Relaxed structures: P-31c Ti3O(0001) on F-43m BN(111)A

1 cell of Ti3O(0001) on 4 of BN(111)A, with [2-1-10] along [10-1]; the film is strained by −0.4% and −0.4% in the plane and +0.3% along its normal. The learned potential PET-MAD placed the film on the substrate, for up to three pairs of terminations. DFT then relaxed up to 6 Å on each side of the interface, with the rest of the substrate held and the rest of the film rigid, and the same atoms of each slab alone.

The interface (36 B, 36 N, 6 O and 18 Ti atoms), relaxed in r2SCAN+rVV10:
96
Lattice="5.1061 0 0 2.5531 4.422 0 0 0 46.08" pbc="T T F"
N 0.009 0.008 6.936
N 2.545 0.007 6.937
N 1.276 2.204 6.939
B 3.83 0.449 7.437
B 1.278 0.739 7.354
B 2.302 3.096 7.434
B 5.358 3.095 7.438
N 1.278 0.737 9.007
N 3.831 0.761 8.965
N 2.576 2.936 8.965
N 5.086 2.936 8.965
B 2.543 1.467 9.486
B 5.119 1.468 9.486
B 3.831 3.698 9.486
B 6.385 3.684 9.505
N 2.553 1.474 11.049
N 5.106 1.474 11.049
N 3.83 3.685 11.049
N 6.383 3.685 11.049
B 0 0 11.57
B 2.553 0 11.57
B 1.277 2.211 11.57
B 3.83 2.211 11.57
N 0 0 13.134
N 2.553 0 13.134
N 1.277 2.211 13.134
N 3.83 2.211 13.134
B 1.276 0.737 13.655
B 3.83 0.737 13.655
B 2.553 2.948 13.655
B 5.106 2.948 13.655
N 1.276 0.737 15.218
N 3.83 0.737 15.218
N 2.553 2.948 15.218
N 5.106 2.948 15.218
B 2.553 1.474 15.74
B 5.106 1.474 15.74
B 3.83 3.685 15.74
B 6.383 3.685 15.74
N 2.553 1.474 17.303
N 5.106 1.474 17.303
N 3.83 3.685 17.303
N 6.383 3.685 17.303
B 0 0 17.824
B 2.553 0 17.824
B 1.277 2.211 17.824
B 3.83 2.211 17.824
N 0 0 19.388
N 2.553 0 19.388
N 1.277 2.211 19.388
N 3.83 2.211 19.388
B 1.276 0.737 19.909
B 3.83 0.737 19.909
B 2.553 2.948 19.909
B 5.106 2.948 19.909
N 1.272 0.728 21.468
N 3.827 0.735 21.477
N 2.556 2.936 21.477
N 5.118 2.949 21.472
B 2.535 1.454 21.99
B 5.104 1.478 21.987
B 3.838 3.67 21.99
B 6.405 3.689 21.992
N 5.102 1.488 23.535
N 3.852 3.653 23.536
N 2.517 1.439 23.588
N 6.437 3.698 23.589
B 0.13 0.05 24.102
B 3.773 2.181 24.073
B 6.351 2.241 24.062
B 5.137 4.347 24.075
N 0.411 0.277 25.64
Ti 2.162 1.187 25.943
Ti 6.531 3.724 26.047
Ti 4.63 2.029 26.262
Ti 3.51 3.888 28.128
Ti 3.462 0.908 28.423
Ti 6.1 2.418 28.437
O 2.707 2.444 29.582
O 5.15 3.852 29.583
Ti 1.83 0.918 30.828
Ti 6.911 3.847 30.828
Ti 4.34 2.428 30.867
Ti 3.517 0.903 33.064
Ti 6.024 2.4 33.066
Ti 3.517 3.903 33.064
O 5.204 0.929 34.322
O 5.202 3.877 34.329
Ti 1.789 0.915 35.564
Ti 4.374 2.402 35.56
Ti 6.897 3.9 35.563
Ti 3.429 0.926 37.831
Ti 6.087 2.461 37.825
Ti 3.532 3.814 37.828
O 2.646 2.403 38.78
O 5.199 3.876 38.778

The strained slab of P-31c Ti3O(0001) alone (6 O and 18 Ti atoms), relaxed in r2SCAN+rVV10:
24
Lattice="5.1061 0 0 2.5531 4.422 0 0 0 25.92" pbc="T T F"
Ti 1.734 0.415 6.628
Ti 4.301 1.872 6.641
Ti 6.857 3.369 6.63
Ti 3.411 0.408 8.811
Ti 6.022 1.916 8.81
Ti 3.465 3.329 8.81
O 2.599 1.884 10.081
O 5.149 3.356 10.08
Ti 1.774 0.412 11.338
Ti 4.286 1.905 11.338
Ti 6.839 3.332 11.338
Ti 3.462 0.384 13.555
Ti 5.97 1.882 13.557
Ti 3.462 3.384 13.555
O 5.15 0.41 14.812
O 5.148 3.359 14.82
Ti 1.735 0.396 16.055
Ti 4.32 1.883 16.051
Ti 6.842 3.381 16.053
Ti 3.375 0.407 18.322
Ti 6.033 1.942 18.316
Ti 3.478 3.296 18.318
O 2.592 1.885 19.271
O 5.144 3.357 19.269

The interface (36 B, 36 N, 6 O and 18 Ti atoms), relaxed in r2SCAN+rVV10:
96
Lattice="5.1061 0 0 2.5531 4.422 0 0 0 46.08" pbc="T T F"
B 5.101 2.946 6.891
N 5.106 0 7.607
N 3.9 2.254 7.583
N 6.309 2.256 7.593
N 5.107 4.34 7.588
B 1.224 0.707 7.987
B 3.884 0.707 7.984
B 2.553 3.011 7.987
B 5.117 2.956 8.456
N 1.284 0.735 9.712
N 3.827 0.738 9.712
N 2.552 2.942 9.712
N 5.104 2.949 9.865
B 2.557 1.473 10.224
B 5.107 1.437 10.266
B 3.797 3.699 10.271
B 6.413 3.703 10.27
N 2.553 1.474 11.822
N 5.106 1.474 11.822
N 3.83 3.685 11.822
N 6.383 3.685 11.822
B 0 0 12.343
B 2.553 0 12.343
B 1.277 2.211 12.343
B 3.83 2.211 12.343
N 0 0 13.906
N 2.553 0 13.906
N 1.277 2.211 13.906
N 3.83 2.211 13.906
B 1.276 0.737 14.427
B 3.83 0.737 14.427
B 2.553 2.948 14.427
B 5.106 2.948 14.427
N 1.276 0.737 15.991
N 3.83 0.737 15.991
N 2.553 2.948 15.991
N 5.106 2.948 15.991
B 2.553 1.474 16.512
B 5.106 1.474 16.512
B 3.83 3.685 16.512
B 6.383 3.685 16.512
N 2.553 1.474 18.075
N 5.106 1.474 18.075
N 3.83 3.685 18.075
N 6.383 3.685 18.075
B 0 0 18.596
B 2.553 0 18.596
B 1.277 2.211 18.596
B 3.83 2.211 18.596
N 0 0 20.16
N 2.553 0 20.16
N 1.277 2.211 20.16
N 3.83 2.211 20.16
B 1.276 0.737 20.681
B 3.83 0.737 20.681
B 2.553 2.948 20.681
B 5.106 2.948 20.681
N 1.276 0.735 22.248
N 3.83 0.736 22.244
N 2.557 2.949 22.245
N 5.105 2.948 22.238
B 2.552 1.474 22.732
B 5.106 1.468 22.769
B 3.826 3.688 22.778
B 6.39 3.687 22.763
N 2.546 1.476 24.322
N 5.1 1.518 24.32
N 3.87 3.666 24.35
N 6.351 3.665 24.301
B 3.83 2.209 24.763
B 6.37 2.221 24.763
B 5.121 4.416 24.762
Ti 5.047 0.016 25.734
Ti 5.046 2.959 26.643
Ti 2.54 1.471 26.672
Ti 6.787 3.041 28.744
Ti 4.152 4.409 28.74
Ti 4.215 1.451 28.772
O 3.302 0.011 30.017
O 3.36 2.923 30.018
Ti 7.571 4.39 31.249
Ti 2.504 1.473 31.266
Ti 5.027 2.976 31.271
Ti 1.605 0.005 33.483
Ti 4.204 1.502 33.481
Ti 6.757 2.925 33.481
O 5.892 1.476 34.739
O 3.337 2.95 34.746
Ti 5.062 0.004 35.977
Ti 2.476 1.491 35.981
Ti 5.031 2.928 35.98
Ti 4.117 1.479 38.248
Ti 6.772 3.013 38.245
Ti 4.221 4.367 38.242
O 3.334 0.002 39.197
O 3.333 2.951 39.195

The interface (36 B, 36 N, 6 O and 18 Ti atoms), relaxed in r2SCAN+rVV10:
96
Lattice="5.1061 0 0 2.5531 4.422 0 0 0 46.08" pbc="T T F"
N 0.009 0.008 6.819
N 2.545 0.007 6.821
N 1.276 2.204 6.822
B 1.278 0.739 7.238
B 3.83 0.449 7.321
B 2.302 3.096 7.318
B 5.358 3.095 7.321
N 3.831 0.761 8.849
N 2.576 2.936 8.848
N 5.086 2.936 8.849
N 1.278 0.737 8.891
B 2.543 1.467 9.37
B 5.119 1.468 9.37
B 3.831 3.698 9.37
B 6.385 3.684 9.389
N 2.553 1.474 10.933
N 5.106 1.474 10.933
N 3.83 3.685 10.933
N 6.383 3.685 10.933
B 0 0 11.454
B 2.553 0 11.454
B 1.277 2.211 11.454
B 3.83 2.211 11.454
N 0 0 13.018
N 2.553 0 13.018
N 1.277 2.211 13.018
N 3.83 2.211 13.018
B 1.276 0.737 13.539
B 3.83 0.737 13.539
B 2.553 2.948 13.539
B 5.106 2.948 13.539
N 1.276 0.737 15.102
N 3.83 0.737 15.102
N 2.553 2.948 15.102
N 5.106 2.948 15.102
B 2.553 1.474 15.623
B 5.106 1.474 15.623
B 3.83 3.685 15.623
B 6.383 3.685 15.623
N 2.553 1.474 17.187
N 5.106 1.474 17.187
N 3.83 3.685 17.187
N 6.383 3.685 17.187
B 0 0 17.708
B 2.553 0 17.708
B 1.277 2.211 17.708
B 3.83 2.211 17.708
N 0 0 19.271
N 2.553 0 19.271
N 1.277 2.211 19.271
N 3.83 2.211 19.271
B 1.276 0.737 19.793
B 3.83 0.737 19.793
B 2.553 2.948 19.793
B 5.106 2.948 19.793
N 1.284 0.744 21.365
N 3.831 0.74 21.352
N 5.096 2.947 21.353
N 2.552 2.953 21.362
B 2.569 1.486 21.878
B 5.109 1.468 21.892
B 3.822 3.694 21.872
B 6.37 3.681 21.857
N 5.113 1.462 23.449
N 6.347 3.678 23.404
N 2.591 1.494 23.499
N 3.826 3.713 23.467
B 2.554 0.02 23.772
B 1.273 2.198 24.006
B 3.917 2.251 23.997
B 7.579 4.408 24.023
O 4.18 2.417 25.448
N 7.303 4.239 25.502
Ti 6.168 2.608 26.309
Ti 3.678 0.997 26.703
Ti 3.68 3.97 26.686
Ti 5.375 1.041 28.85
Ti 2.729 2.515 28.838
Ti 5.371 3.966 28.88
O 1.96 1.02 30.116
O 7.071 4.002 30.119
Ti 3.645 1.008 31.368
Ti 6.245 2.509 31.365
Ti 3.647 4.009 31.366
Ti 5.333 1.036 33.59
Ti 2.825 2.534 33.588
Ti 5.378 3.956 33.589
O 4.513 2.507 34.845
O 7.063 3.981 34.855
Ti 3.684 1.032 36.089
Ti 6.205 2.523 36.091
Ti 3.649 3.959 36.089
Ti 5.334 0.983 38.298
Ti 2.774 2.56 38.301
Ti 5.418 3.981 38.302
O 7.061 3.984 39.309

The strained slab of P-31c Ti3O(0001) alone (6 O and 18 Ti atoms), relaxed in r2SCAN+rVV10:
24
Lattice="5.1061 0 0 2.5531 4.422 0 0 0 26.88" pbc="T T F"
O 4.521 2.404 6.623
Ti 3.693 0.969 7.607
Ti 6.178 2.398 7.608
Ti 3.697 3.836 7.606
Ti 5.383 0.909 9.806
Ti 2.795 2.403 9.808
Ti 5.385 3.898 9.807
O 1.968 0.929 11.07
O 7.075 3.879 11.069
Ti 3.655 0.902 12.327
Ti 6.255 2.403 12.324
Ti 3.657 3.904 12.325
Ti 5.343 0.931 14.549
Ti 2.835 2.428 14.547
Ti 5.388 3.85 14.548
O 4.523 2.402 15.804
O 7.073 3.876 15.814
Ti 3.694 0.926 17.048
Ti 6.216 2.417 17.05
Ti 3.659 3.853 17.048
Ti 5.345 0.878 19.257
Ti 2.784 2.455 19.26
Ti 5.428 3.876 19.262
O 7.071 3.878 20.268
